Relaxed structures: CdSe/ZnSe0.125Te0.875 on Zn0.125Cd0.875Se(001)

Each layer is strained to the substrate's lattice, and an alloy is one quasirandom cell.

Bulk ZnSe0.125Te0.875, strained in its (001) plane (2 Se, 14 Te and 16 Zn atoms), relaxed in r2SCAN+rVV10:
32
Lattice="8.5659 0 0 0 8.5659 0 0 0 12.0066" pbc="T T T"
Zn 4.191 0 0.834
Zn 0.011 4.268 0.777
Zn 4.279 4.284 0.758
Zn 0.093 0.018 0.859
Se 2.159 0.023 2.276
Te 6.409 0.02 2.275
Te 2.158 4.27 2.289
Te 6.413 4.26 2.28
Zn 2.232 2.05 3.75
Zn 6.423 6.426 3.749
Zn 2.147 6.53 3.67
Zn 6.32 2.135 3.839
Te 0.015 2.121 5.217
Se 4.258 2.125 5.227
Te 0.02 6.44 5.225
Te 4.265 6.439 5.228
Zn 4.266 4.191 6.645
Zn 4.282 0.093 6.666
Zn 0.015 4.272 6.722
Zn 8.564 0.004 6.755
Te 2.161 0.011 8.228
Te 6.404 0.013 8.23
Te 2.159 4.269 8.227
Te 6.408 4.267 8.219
Zn 2.149 6.423 9.741
Zn 2.143 2.141 9.752
Zn 6.425 2.134 9.774
Zn 6.418 6.43 9.752
Te 0.016 2.123 11.282
Te 4.269 2.125 11.283
Te 0.013 6.443 11.29
Te 4.271 6.441 11.282

A superlattice of the two layers (24 Cd, 28 Se, 20 Te and 24 Zn atoms), relaxed in r2SCAN:
96
Lattice="8.5659 0 0 0 8.5659 0 0 0 36.5992" pbc="T T T"
Cd 4.285 0.093 0.719
Cd 4.253 4.188 0.667
Cd -0.001 0.012 0.833
Cd 0.027 4.268 0.78
Se 2.175 0.02 2.331
Se 6.392 0.02 2.327
Se 2.174 4.258 2.318
Se 6.392 4.26 2.262
Cd 6.4 6.402 3.831
Cd 2.148 2.142 3.907
Cd 6.422 2.162 3.882
Cd 2.169 6.419 3.853
Se 8.561 2.143 5.434
Se 4.291 6.418 5.431
Se 8.562 6.418 5.377
Se 4.292 2.143 5.45
Cd 0.002 4.299 6.97
Cd 4.284 4.287 6.997
Cd 0 8.546 6.963
Cd 4.286 8.558 6.99
Se 2.135 4.285 8.538
Se 6.434 4.285 8.536
Se 2.136 8.56 8.536
Se 6.434 8.56 8.534
Cd 2.142 2.14 10.094
Cd 6.427 2.139 10.087
Cd 2.142 6.422 10.099
Cd 6.427 6.423 10.093
Se 8.563 2.147 11.648
Se 4.289 6.417 11.65
Se 4.289 2.147 11.65
Se 8.563 6.417 11.65
Cd 8.561 0 13.192
Cd 4.304 4.284 13.221
Cd 8.545 4.282 13.215
Cd 4.29 8.563 13.197
Se 2.138 4.292 14.747
Se 2.139 8.56 14.736
Se 6.428 4.289 14.81
Se 6.429 8.56 14.758
Cd 2.141 2.141 16.276
Cd 6.426 2.116 16.335
Cd 2.122 6.429 16.303
Cd 6.443 6.451 16.359
Se 0.027 2.118 17.873
Se 4.257 2.128 17.863
Se 0.025 6.446 17.926
Se 4.258 6.456 17.87
Zn 4.268 4.293 19.111
Zn 0.09 0.027 19.24
Zn 4.191 0.01 19.194
Zn 0.019 4.256 19.153
Se 2.162 0.026 20.642
Te 6.403 0.024 20.638
Te 6.406 4.261 20.631
Te 2.163 4.272 20.656
Zn 2.146 6.534 22.038
Zn 2.234 2.052 22.111
Zn 6.421 6.426 22.104
Zn 6.315 2.14 22.196
Te 0.011 2.122 23.576
Se 4.259 2.127 23.593
Te 0.015 6.441 23.588
Te 4.267 6.439 23.592
Zn 4.283 0.092 25.032
Zn 4.264 4.192 25.018
Zn 8.556 0.008 25.121
Zn 0.014 4.269 25.084
Te 2.157 0.013 26.593
Te 6.401 0.017 26.602
Te 2.155 4.268 26.595
Te 6.409 4.265 26.589
Zn 2.142 2.14 28.125
Zn 2.146 6.424 28.108
Zn 6.418 6.429 28.123
Zn 6.423 2.136 28.154
Te 0.016 2.125 29.662
Te 4.267 2.124 29.663
Te 0.013 6.44 29.663
Te 4.269 6.441 29.652
Zn 4.278 4.289 31.143
Zn 0.089 0.016 31.241
Zn 0.014 4.269 31.17
Zn 4.193 8.56 31.22
Se 2.156 0.019 32.658
Te 6.41 0.012 32.667
Te 2.159 4.27 32.681
Te 6.413 4.269 32.672
Zn 2.233 2.04 34.144
Zn 2.141 6.533 34.062
Zn 6.324 2.136 34.222
Zn 6.427 6.427 34.165
Te 0.017 2.116 35.607
Se 4.259 2.115 35.586
Te 0.027 6.447 35.629
Te 4.257 6.447 35.621
